Relaxed structures from a DFT study of these cases:
- a top Si atom (originally bonded to 4 O) carrying 3 acac (the surface has 3 H on its O atoms) on amorphous SiO2 with 1.4 free OH per nm²
- a top Si atom (originally bonded to 4 O) carrying 4 acac (the surface has 4 H on its O atoms) on amorphous SiO2 with 1.4 free OH per nm²
- a top Si atom (originally bonded to 4 O) on amorphous SiO2 with 1.4 free OH per nm²

They can include metastable forms and reference structures, such as a clean host or a free molecule. Learned potentials proposed many of the starting structures, and made any amorphous part.

A slab (C20H40O66Si29), relaxed in r2SCAN+rVV10 with the first 34 atoms held:
155
Lattice="12.0481 0 0 -0.1842 12.0409 0 0 0 30" pbc="T T F"
H 6.495 8.504 6
H 1.397 2.37 6.221
H 5.891 4.253 6.189
H 11.44 11.547 6.236
O 0.269 11.591 6.618
O 0.771 2.226 6.933
O 8.161 3.645 7.092
H 10.633 4.226 7.212
Si 6.606 3.958 7.436
Si 6.571 8.685 7.449
Si 0.771 0.764 7.654
O 7.192 10.182 7.744
H 2.94 4.14 7.884
Si 9.444 3.98 8.027
O 5.941 2.668 8.148
O 7.549 7.546 8.092
O 5.076 8.57 8.086
O 2.237 0.405 8.21
O 6.488 5.182 8.481
O 9.145 0.083 8.704
O 11.695 0.874 8.784
O 9.067 5.368 8.81
O 3.884 10.753 8.875
O 9.703 2.679 8.951
Si 7.654 6.183 8.968
Si 7.948 10.878 9.001
Si 3.326 0.06 9.346
Si 10.2 1.178 9.301
Si 4.285 9.267 9.312
O 8.806 9.659 9.647
O 2.968 8.441 9.835
O 6.863 11.426 10.101
O 5.329 9.28 10.562
O 2.308 11.819 10.685
Si 3.046 4.28 9.375
O 4.469 1.136 9.638
Si 5.367 2.456 9.621
O 3.089 5.872 9.557
O 4.426 3.692 10.029
O 1.828 3.613 10.224
O 6.709 2.316 10.515
O 7.325 6.395 10.541
Si 2.863 7.044 10.62
O 10.353 1.06 10.886
O 1.42 6.907 11.296
Si 9.113 9.444 11.268
O 9.082 3.2 11.623
O 11.752 3.185 11.684
O 4.107 7.099 11.671
O 10.553 10.022 11.701
Si 7.047 11.533 11.7
Si 7.667 2.459 11.774
Si 1.314 3.351 11.755
O 8.95 7.921 11.779
Si 10.444 2.31 11.926
Si 5.022 8.419 11.931
Si 7.653 6.968 12.018
Si 1.968 0.286 12.148
O 7.974 10.29 12.081
O 8.124 0.86 12.201
O 1.959 1.926 12.249
O 6.424 7.918 12.54
O 0.294 11.779 12.495
O 5.73 11.797 12.591
O 1.618 4.682 12.665
O 11.369 6.08 12.651
Si 0.915 6.197 12.671
O 4.239 9.383 12.931
O 6.793 3.022 12.968
Si 11.218 10.717 13.026
H 10.936 5.427 13.245
O 7.779 5.82 13.153
O 2.832 11.697 13.217
O 10.318 1.664 13.376
O 1.41 7.239 13.839
Si 9.077 0.613 13.916
O -0.054 9.569 13.874
Si 3.548 10.434 13.938
O 9.987 11.377 13.9
Si 5.951 12.004 14.247
O 7.543 11.682 14.422
Si 7.014 2.658 14.542
H 10.011 3.531 14.474
O 10.465 4.385 14.544
H 5.999 7.351 14.602
Si 1.087 8.654 14.604
O 2.436 9.582 14.739
O 5.89 1.49 14.809
O 8.459 1.949 14.782
Si 7.384 5.642 14.758
O 4.778 11.047 14.852
H 11.322 4.141 14.99
H 2.378 1.574 15.089
O 6.089 6.546 15.121
O 6.943 4.11 15.221
H 1.088 0.364 15.305
O 0.709 3.405 15.347
H 2.638 5.113 15.299
H 9.464 5.569 15.466
O 8.651 6.089 15.638
C 1.581 1.236 15.746
C 0.573 2.336 15.956
O 0.602 8.317 16.102
H 3.011 6.596 16.174
C 2.998 5.508 16.254
H 9.954 8.789 16.295
H 4.008 5.145 16.427
H 0.615 7.395 16.4
H 1.996 0.906 16.702
C 11.544 2.044 16.869
H 11.391 0.997 17.104
H 8.624 8.102 17.196
C 2.053 5.077 17.316
O 0.91 5.66 17.337
C 9.55 8.669 17.303
O 10.893 4.247 17.443
C 10.771 2.941 17.556
O 10.767 6.694 17.669
H 9.356 9.646 17.739
H 8.538 5.558 17.895
H 8.734 2.724 18.062
H 3.374 3.605 18.119
C 10.52 7.891 18.113
C 2.403 4.066 18.215
C 9.705 2.445 18.479
H 9.738 1.363 18.59
Si 11.58 5.415 18.555
C 8.122 5.478 18.899
H 7.786 4.446 19.032
H 7.251 6.126 18.984
C 1.538 3.615 19.197
C 11.15 8.424 19.223
O 0.372 4.114 19.416
H 9.795 2.928 19.453
H 10.9 9.426 19.535
O 0.49 6.559 19.556
O 10.365 5.341 19.779
H 2.891 2.096 19.902
C 9.145 5.813 19.942
C 0.15 7.757 19.861
H 1.16 1.685 19.966
C 1.894 2.483 20.098
H 2.007 8.603 20.373
C 1.032 8.441 20.841
H 1.822 2.814 21.136
C 8.777 6.497 21.064
H 7.721 6.723 21.163
H 0.623 9.4 21.152
H 1.168 7.798 21.709
C 9.641 6.941 22.137
O 10.868 6.957 22.085
H 8.256 8.27 23.118
C 8.929 7.449 23.377
H 8.311 6.66 23.812
H 9.659 7.789 24.108

A slab (C20H40O66Si29), relaxed in r2SCAN+rVV10 with the first 34 atoms held:
155
Lattice="12.0481 0 0 -0.1842 12.0409 0 0 0 30" pbc="T T F"
H 6.495 8.504 6
H 1.397 2.37 6.221
H 5.891 4.253 6.189
H 11.44 11.547 6.236
O 0.269 11.591 6.618
O 0.771 2.226 6.933
O 8.161 3.645 7.092
H 10.633 4.226 7.212
Si 6.606 3.958 7.436
Si 6.571 8.685 7.449
Si 0.771 0.764 7.654
O 7.192 10.182 7.744
H 2.94 4.14 7.884
Si 9.444 3.98 8.027
O 5.941 2.668 8.148
O 7.549 7.546 8.092
O 5.076 8.57 8.086
O 2.237 0.405 8.21
O 6.488 5.182 8.481
O 9.145 0.083 8.704
O 11.695 0.874 8.784
O 9.067 5.368 8.81
O 3.884 10.753 8.875
O 9.703 2.679 8.951
Si 7.654 6.183 8.968
Si 7.948 10.878 9.001
Si 3.326 0.06 9.346
Si 10.2 1.178 9.301
Si 4.285 9.267 9.312
O 8.806 9.659 9.647
O 2.968 8.441 9.835
O 6.863 11.426 10.101
O 5.329 9.28 10.562
O 2.308 11.819 10.685
Si 3.044 4.28 9.375
O 4.469 1.136 9.637
Si 5.366 2.456 9.621
O 3.085 5.871 9.559
O 4.425 3.692 10.029
O 1.826 3.612 10.221
O 6.71 2.314 10.513
O 7.326 6.394 10.542
Si 2.861 7.045 10.621
O 10.352 1.061 10.887
O 1.419 6.913 11.299
Si 9.113 9.444 11.268
O 9.079 3.201 11.622
O 11.749 3.188 11.683
O 4.107 7.099 11.67
O 10.553 10.022 11.701
Si 7.047 11.532 11.7
Si 7.664 2.458 11.773
Si 1.311 3.353 11.752
O 8.949 7.921 11.781
Si 10.442 2.312 11.926
Si 5.021 8.419 11.93
Si 7.653 6.967 12.02
Si 1.969 0.287 12.148
O 7.974 10.29 12.081
O 8.123 0.86 12.201
O 1.955 1.928 12.247
O 6.422 7.917 12.541
O 0.295 11.778 12.494
O 11.364 6.082 12.646
O 5.73 11.793 12.591
O 1.615 4.686 12.66
Si 0.91 6.2 12.671
O 4.236 9.385 12.926
O 6.786 3.019 12.964
Si 11.216 10.719 13.025
H 10.931 5.436 13.248
O 7.777 5.822 13.159
O 2.833 11.703 13.218
O 10.316 1.671 13.378
O 1.401 7.24 13.842
Si 9.075 0.617 13.916
O -0.061 9.571 13.879
Si 3.548 10.435 13.934
O 9.986 11.382 13.899
Si 5.951 11.999 14.247
O 7.544 11.681 14.424
Si 7.003 2.654 14.54
H 10.036 3.537 14.483
O 10.461 4.406 14.554
H 5.979 7.341 14.572
Si 1.085 8.658 14.605
O 2.436 9.583 14.732
O 5.883 1.484 14.804
O 8.451 1.952 14.778
Si 7.362 5.635 14.759
O 4.78 11.04 14.851
H 11.323 4.195 15.008
H 2.338 1.627 15.069
O 6.07 6.548 15.109
O 6.914 4.106 15.215
H 1.029 0.436 15.286
O 0.727 3.499 15.386
H 2.602 5.32 15.37
H 9.437 5.554 15.489
C 1.54 1.296 15.73
O 8.618 6.066 15.663
C 0.556 2.413 15.96
O 0.602 8.34 16.106
H 10.157 8.933 16.147
C 2.976 5.671 16.336
H 3.015 6.761 16.298
H 3.979 5.279 16.485
H 0.666 7.433 16.451
H 1.96 0.952 16.678
H 8.725 8.146 16.77
C 11.513 2.126 16.854
H 11.333 1.079 17.074
C 9.585 8.749 17.06
O 10.94 4.336 17.446
C 2.032 5.218 17.389
O 0.907 5.842 17.456
H 9.277 9.7 17.488
C 10.773 3.033 17.566
O 10.715 6.769 17.636
H 8.307 5.854 17.997
C 10.444 7.977 17.993
H 3.319 3.677 18.11
C 2.364 4.165 18.237
H 8.805 3.094 18.357
H 9.58 1.494 18.46
C 9.745 2.567 18.538
Si 11.522 5.51 18.59
C 8.095 6.098 19.041
C 1.505 3.73 19.236
H 8.281 7.169 19.161
C 10.949 8.548 19.158
H 7.045 5.907 19.256
H 10.675 9.562 19.405
O 0.365 4.268 19.473
H 10.061 2.817 19.557
O 0.267 6.706 19.68
O 10.274 5.351 19.753
H 2.836 2.197 19.94
C 11.915 7.902 19.92
H 1.095 1.811 20.009
C 8.98 5.318 19.961
C 1.844 2.595 20.137
H 1.622 8.593 20.878
C 8.452 4.632 21.018
C 0.546 8.575 21.061
H 1.764 2.928 21.174
H 7.388 4.744 21.183
H 0.183 9.588 21.214
O 10.327 3.387 21.786
C 9.173 3.774 21.941
H 0.386 7.984 21.965
H 7.524 2.711 22.829
C 8.375 3.317 23.15
H 7.967 4.173 23.692
H 9.01 2.728 23.807

A slab (C20H40O66Si29), relaxed in r2SCAN+rVV10 with the first 34 atoms held:
155
Lattice="12.0481 0 0 -0.1842 12.0409 0 0 0 30" pbc="T T F"
H 6.495 8.504 6
H 1.397 2.37 6.221
H 5.891 4.253 6.189
H 11.44 11.547 6.236
O 0.269 11.591 6.618
O 0.771 2.226 6.933
O 8.161 3.645 7.092
H 10.633 4.226 7.212
Si 6.606 3.958 7.436
Si 6.571 8.685 7.449
Si 0.771 0.764 7.654
O 7.192 10.182 7.744
H 2.94 4.14 7.884
Si 9.444 3.98 8.027
O 5.941 2.668 8.148
O 7.549 7.546 8.092
O 5.076 8.57 8.086
O 2.237 0.405 8.21
O 6.488 5.182 8.481
O 9.145 0.083 8.704
O 11.695 0.874 8.784
O 9.067 5.368 8.81
O 3.884 10.753 8.875
O 9.703 2.679 8.951
Si 7.654 6.183 8.968
Si 7.948 10.878 9.001
Si 3.326 0.06 9.346
Si 10.2 1.178 9.301
Si 4.285 9.267 9.312
O 8.806 9.659 9.647
O 2.968 8.441 9.835
O 6.863 11.426 10.101
O 5.329 9.28 10.562
O 2.308 11.819 10.685
Si 3.046 4.282 9.375
O 4.469 1.137 9.638
Si 5.368 2.456 9.622
O 3.084 5.873 9.564
O 4.427 3.694 10.028
O 1.828 3.613 10.221
O 6.711 2.317 10.515
O 7.329 6.395 10.541
Si 2.854 7.046 10.624
O 10.36 1.066 10.887
O 1.408 6.903 11.302
Si 9.112 9.449 11.268
O 9.086 3.204 11.617
O 11.759 3.192 11.693
O 4.097 7.105 11.677
O 10.551 10.035 11.695
Si 7.048 11.537 11.701
Si 7.671 2.462 11.773
Si 1.322 3.354 11.754
O 8.957 7.925 11.777
Si 10.448 2.316 11.926
Si 5.024 8.418 11.931
Si 7.665 6.966 12.017
Si 1.971 0.289 12.146
O 7.969 10.288 12.081
O 8.132 0.862 12.197
O 1.968 1.929 12.246
O 6.425 7.905 12.538
O 0.293 11.794 12.491
O 5.731 11.809 12.591
O 1.638 4.682 12.666
O 11.384 6.053 12.731
Si 0.931 6.195 12.69
O 4.255 9.386 12.938
O 6.8 3.018 12.968
Si 11.217 10.731 13.018
O 7.805 5.82 13.149
O 2.834 11.691 13.209
O 10.322 1.68 13.38
H 11.015 5.416 13.381
O 1.437 7.255 13.839
Si 9.077 0.623 13.916
O -0.046 9.578 13.854
Si 3.557 10.438 13.938
O 9.988 11.388 13.894
Si 5.954 12.017 14.248
O 7.545 11.686 14.418
Si 7.024 2.668 14.549
H 6.095 7.358 14.533
H 10.291 3.447 14.64
Si 1.088 8.67 14.594
O 2.446 9.585 14.743
O 5.895 1.5 14.813
O 8.463 1.951 14.785
O 10.673 4.329 14.765
Si 7.453 5.639 14.766
H 2.604 1.727 14.929
O 4.781 11.059 14.853
O 6.931 4.129 15.204
H 11.537 4.156 15.221
O 6.229 6.634 15.153
H 1.391 0.489 15.349
H 2.684 5.49 15.378
O 1.027 3.546 15.562
H 9.521 5.412 15.558
O 8.751 6.016 15.621
C 1.944 1.361 15.711
C 0.98 2.442 16.128
O 0.546 8.353 16.076
H 3.135 6.984 16.205
H 9.936 8.511 16.198
H 4.168 5.545 16.344
C 3.141 5.895 16.285
H 0.778 7.513 16.506
H 2.538 1.02 16.564
C 0.08 2.105 17.196
H 8.682 7.788 17.166
C 9.534 8.465 17.213
C 2.327 5.452 17.443
H 0.011 1.056 17.459
H 9.237 9.462 17.53
O 1.217 6.074 17.646
H 6.213 4.993 17.691
O 11.573 4.286 17.829
O 10.886 6.666 17.907
C 11.501 2.993 18.036
H 3.698 3.923 18.014
H 6.559 6.706 17.971
C 10.577 7.9 18.1
C 2.77 4.416 18.265
O 8.571 4.454 18.287
C 6.561 5.712 18.43
C 7.963 5.341 18.867
Si 11.94 5.617 18.866
C 11.212 8.701 19.052
H 10.933 9.741 19.123
H 10.717 1.403 19.228
C 10.75 2.491 19.224
H 9.745 2.913 19.2
H 5.874 5.747 19.279
C 2.099 4.046 19.416
O 1.004 4.595 19.817
O 0.579 6.993 19.829
C 0.203 8.223 19.828
H 3.557 2.56 19.952
O 10.731 5.324 20.049
C 8.476 6.076 20.019
H 11.217 2.851 20.144
C 2.626 2.984 20.32
H 2.005 9.203 20.328
H 1.875 2.196 20.412
H 7.761 6.696 20.549
C 9.723 6.009 20.56
C 0.99 9.119 20.724
H 0.553 10.112 20.793
H 2.779 3.399 21.318
H 1.071 8.674 21.717
H 10.876 7.331 21.797
C 10.026 6.652 21.881
H 9.17 7.191 22.279
H 10.32 5.871 22.587

A slab (C20H40O66Si29), relaxed in r2SCAN+rVV10 with the first 34 atoms held:
155
Lattice="12.0481 0 0 -0.1842 12.0409 0 0 0 30" pbc="T T F"
H 6.495 8.504 6
H 1.397 2.37 6.221
H 5.891 4.253 6.189
H 11.44 11.547 6.236
O 0.269 11.591 6.618
O 0.771 2.226 6.933
O 8.161 3.645 7.092
H 10.633 4.226 7.212
Si 6.606 3.958 7.436
Si 6.571 8.685 7.449
Si 0.771 0.764 7.654
O 7.192 10.182 7.744
H 2.94 4.14 7.884
Si 9.444 3.98 8.027
O 5.941 2.668 8.148
O 7.549 7.546 8.092
O 5.076 8.57 8.086
O 2.237 0.405 8.21
O 6.488 5.182 8.481
O 9.145 0.083 8.704
O 11.695 0.874 8.784
O 9.067 5.368 8.81
O 3.884 10.753 8.875
O 9.703 2.679 8.951
Si 7.654 6.183 8.968
Si 7.948 10.878 9.001
Si 3.326 0.06 9.346
Si 10.2 1.178 9.301
Si 4.285 9.267 9.312
O 8.806 9.659 9.647
O 2.968 8.441 9.835
O 6.863 11.426 10.101
O 5.329 9.28 10.562
O 2.308 11.819 10.685
Si 2.915 4.269 9.383
Si 5.324 2.511 9.618
O 2.983 5.861 9.588
O 4.488 1.135 9.652
O 4.284 3.672 10.011
O 1.674 3.621 10.246
O 6.646 2.679 10.511
O 7.365 6.44 10.546
Si 2.882 7.055 10.641
O 10.388 1.05 10.898
Si 9.191 9.494 11.247
O 1.477 6.955 11.404
O 10.703 9.951 11.582
Si 7.651 2.559 11.744
O 9.127 3.228 11.699
O 4.161 7.105 11.655
Si 7.141 11.616 11.672
Si 1.262 3.298 11.806
O 9.018 7.966 11.805
O 8.024 0.998 11.878
Si 5.05 8.442 11.933
O 11.732 3.016 11.997
Si 7.689 7.033 12.011
Si 10.348 2.186 12.065
O 8.14 10.415 12.08
Si 2.06 0.286 12.172
O 2.045 1.926 12.259
O 6.475 7.994 12.531
O 0.391 11.762 12.507
H 10.926 6.853 12.626
O 1.597 4.646 12.7
O 5.863 11.742 12.655
Si 1.032 6.2 12.77
O 11.468 6.091 12.855
Si 11.432 10.554 12.918
O 6.846 3.098 12.996
O 4.285 9.39 12.956
O 7.819 5.927 13.178
O 2.926 11.708 13.251
O 10.077 1.509 13.512
O 0.253 9.353 13.577
O 10.265 11.058 13.92
O 1.639 7.133 13.973
Si 3.684 10.47 13.988
Si 6.284 0.051 14.256
Si 9.546 0.276 14.469
O 7.727 11.915 14.473
Si 6.802 2.921 14.596
Si 1.292 8.62 14.604
H 6.401 7.697 14.662
O 5.9 1.557 14.779
Si 7.381 5.708 14.759
O 2.596 9.591 14.824
H 11.359 4.811 14.888
O 4.942 11.085 14.873
O 6.358 4.436 15.016
H 11.772 3.13 15.164
H 1.009 4.38 15.206
O 8.203 2.575 15.321
O 6.697 7.066 15.325
C -0.024 4.152 15.457
H 8.723 3.329 15.647
O 8.684 5.293 15.617
H 8.971 9.343 15.703
O 10.011 0.51 15.991
H 9.31 5.967 15.969
H 11.867 7.92 16.129
O 0.655 8.424 16.069
O 10.242 7.216 16.514
H 10.432 9.912 16.47
H 9.319 0.799 16.614
C 9.465 9.444 16.673
C 11.754 4.323 16.9
C 9.677 8.074 17.237
O 10.651 3.818 17.307
H 1.484 5.43 17.338
H 8.878 10.102 17.311
H 4.897 0.125 17.397
H 5.936 10.902 17.681
C 0.6 4.973 17.756
H 7.059 5.383 17.769
O 8.017 0.482 17.906
C 6.842 0.857 18.006
C 5.555 11.863 18.021
C 6.413 2.224 18.159
H 5.345 2.4 18.19
O 8.522 3.203 18.202
C 7.225 3.321 18.287
H 10.416 11.784 18.343
H 5.558 4.659 18.395
C 6.641 4.682 18.493
C 9.284 7.848 18.592
O 9.466 5.527 18.654
Si 9.937 3.868 18.919
H 5.179 11.754 19.044
O 10.601 2.198 19.098
C 0.4 4.998 19.122
H 8.987 8.724 19.153
C 9.311 6.655 19.278
C 10.415 11.922 19.424
H 6.905 5.056 19.486
H 2.229 6.055 19.505
C 10.06 1.23 19.73
O 11.428 4.46 19.713
H 11.454 11.868 19.761
H 9.837 11.135 19.903
C 1.383 5.635 20.044
O 9.187 3.787 20.537
H 0.884 6.428 20.607
C 9.077 1.438 20.707
H 1.734 4.895 20.767
C 9.118 6.658 20.764
H 8.231 6.088 21.045
C 8.721 2.713 21.094
H 9.032 7.676 21.137
H 8.636 0.587 21.203
H 9.964 6.159 21.242
H 6.903 3.498 21.846
C 7.779 2.965 22.223
H 7.46 2.042 22.7
H 8.259 3.612 22.96

A slab (C20H40O66Si29), relaxed in r2SCAN+rVV10 with the first 34 atoms held:
155
Lattice="12.0481 0 0 -0.1842 12.0409 0 0 0 30" pbc="T T F"
H 6.495 8.504 6
H 1.397 2.37 6.221
H 5.891 4.253 6.189
H 11.44 11.547 6.236
O 0.269 11.591 6.618
O 0.771 2.226 6.933
O 8.161 3.645 7.092
H 10.633 4.226 7.212
Si 6.606 3.958 7.436
Si 6.571 8.685 7.449
Si 0.771 0.764 7.654
O 7.192 10.182 7.744
H 2.94 4.14 7.884
Si 9.444 3.98 8.027
O 5.941 2.668 8.148
O 7.549 7.546 8.092
O 5.076 8.57 8.086
O 2.237 0.405 8.21
O 6.488 5.182 8.481
O 9.145 0.083 8.704
O 11.695 0.874 8.784
O 9.067 5.368 8.81
O 3.884 10.753 8.875
O 9.703 2.679 8.951
Si 7.654 6.183 8.968
Si 7.948 10.878 9.001
Si 3.326 0.06 9.346
Si 10.2 1.178 9.301
Si 4.285 9.267 9.312
O 8.806 9.659 9.647
O 2.968 8.441 9.835
O 6.863 11.426 10.101
O 5.329 9.28 10.562
O 2.308 11.819 10.685
Si 2.878 4.263 9.384
Si 5.32 2.527 9.636
O 2.937 5.859 9.569
O 4.489 1.139 9.652
O 4.25 3.672 10
O 1.638 3.621 10.271
O 7.359 6.499 10.513
O 6.567 2.735 10.638
Si 2.902 7.045 10.637
O 10.314 1.033 10.9
Si 9.268 9.541 11.212
O 1.523 6.909 11.457
O 10.794 9.971 11.51
O 4.217 7.063 11.603
Si 7.148 11.597 11.672
O 9.046 3.187 11.849
Si 1.217 3.255 11.822
O 9.094 8.019 11.757
Si 7.521 2.587 11.932
Si 7.763 7.095 11.947
Si 5.091 8.407 11.925
O 7.895 1.016 11.985
O 11.68 2.962 12.027
O 8.259 10.489 12.048
Si 10.28 2.129 12.101
Si 2.093 0.253 12.188
O 2.025 1.893 12.259
H 10.993 6.822 12.533
O 6.531 7.986 12.514
O 0.447 11.703 12.574
O 5.885 11.537 12.669
O 1.564 4.576 12.759
Si 1.078 6.151 12.82
O 11.492 6.081 12.899
O 4.254 9.295 12.948
Si 11.498 10.465 12.901
O 8.104 5.925 12.972
O 6.759 3.103 13.228
O 2.996 11.688 13.238
O 10.085 1.34 13.506
O 0.281 9.213 13.5
O 10.323 10.877 13.937
H 10.388 4.982 13.999
O 1.683 7.066 14.025
Si 3.707 10.409 13.973
Si 6.16 11.933 14.255
Si 9.573 0.078 14.444
Si 8.282 5.506 14.531
O 7.781 11.672 14.489
O 9.697 4.676 14.614
Si 1.295 8.567 14.607
H 4.308 6.394 14.673
O 6.05 1.379 14.775
H 2.384 2.328 14.797
O 2.566 9.588 14.795
H 0.649 1.874 14.92
Si 6.865 2.881 14.897
O 4.965 10.964 14.89
H 9.044 2.997 15.126
O 7.139 4.553 15.108
H 8.853 7.58 15.198
O 8.363 2.346 15.374
H 5.766 7.135 15.394
C 1.541 2.173 15.469
O 8.288 6.849 15.46
C 4.879 6.54 15.597
H 5.18 5.55 15.939
O 10.056 0.332 15.978
O 0.528 8.416 16.008
H 1.812 1.356 16.147
H 11.226 3.275 16.227
C 1.31 3.392 16.285
H 9.513 1.035 16.353
O 5.934 3.093 16.484
C 0.026 3.821 16.612
C 3.984 7.18 16.589
O 2.372 4.008 16.673
H 1.079 8.459 16.82
H 5.184 8.861 16.827
H 7.118 0.784 16.869
O 2.873 6.508 16.852
H 10.409 6.49 17.048
C 4.242 8.411 17.115
H 9.724 4.873 17.276
C 11.868 4.997 17.321
H 4.182 11.171 17.485
C 6.183 2.584 17.617
C 10.516 5.547 17.589
C 7.064 1.376 17.776
O 0.789 5.705 17.794
Si 2.5 5.258 17.918
C 3.351 9.247 17.88
H 8.077 1.705 18.027
O 4.177 4.757 18.108
O 2.157 9.018 18.11
C 3.956 10.551 18.358
H 6.701 0.765 18.602
H 10.431 5.78 18.654
C 5.723 3.148 18.828
H 4.903 10.378 18.876
H 3.256 11.076 19.004
O 1.999 3.925 19.102
C 4.845 4.19 19.055
O 2.611 6.393 19.314
H 6.157 2.706 19.716
H -0.021 2.429 19.938
C 1.263 4.096 20.141
C 1.823 6.442 20.319
H 1.469 8.507 20.332
C 4.71 4.702 20.46
H 4.855 5.784 20.452
C 0.649 2.853 20.691
C 1.075 5.338 20.739
H 1.431 2.111 20.865
H 3.712 4.517 20.86
C 1.795 7.74 21.042
H 5.442 4.239 21.116
H 2.813 8.012 21.334
H 0.099 3.036 21.611
H 0.435 5.424 21.604
H 1.15 7.715 21.917

A molecule (C20H28O8Si), relaxed in r2SCAN+rVV10:
57
C20H28O8Si
Si -0.963 0.238 0.215
O 0.292 1.08 -0.616
C 1.303 0.809 -1.406
C 1.119 -0.236 -2.459
C 2.475 1.51 -1.308
C 2.799 2.505 -0.311
C 4.114 3.232 -0.529
O 2.111 2.775 0.674
H 0.297 0.048 -3.119
H 0.838 -1.191 -2.008
H 2.029 -0.362 -3.043
H 3.231 1.3 -2.054
H 4.093 3.777 -1.476
H 4.939 2.518 -0.593
H 4.292 3.927 0.288
O -2.289 -0.488 1.18
C -2.935 -1.571 0.918
C -3.751 -2.098 2.048
C -2.9 -2.2 -0.314
C -2.215 -1.633 -1.387
C -2.246 -2.239 -2.744
O -1.545 -0.545 -1.284
H -3.082 -2.375 2.867
H -4.344 -2.962 1.758
H -4.404 -1.309 2.425
H -3.452 -3.115 -0.463
H -1.286 -2.743 -2.889
H -2.342 -1.457 -3.497
H -3.045 -2.968 -2.847
O -0.484 1.047 1.736
C -0.489 2.304 1.987
C 0.296 2.723 3.177
C -1.206 3.222 1.22
C -2.003 2.801 0.171
C -2.864 3.749 -0.593
O -2.079 1.575 -0.215
H 0.174 1.994 3.978
H 0.018 3.716 3.52
H 1.347 2.734 2.877
H -1.175 4.268 1.482
H -2.527 3.771 -1.632
H -2.833 4.754 -0.181
H -3.892 3.382 -0.599
O -0.009 -1.156 0.561
C 1.238 -1.444 0.848
C 1.979 -0.537 1.777
C 1.824 -2.581 0.36
C 1.241 -3.512 -0.58
C 2.057 -4.766 -0.836
O 0.176 -3.347 -1.176
H 2.997 -0.89 1.933
H 1.458 -0.488 2.736
H 2 0.481 1.384
H 2.821 -2.806 0.716
H 1.553 -5.392 -1.568
H 2.198 -5.325 0.092
H 3.053 -4.503 -1.201
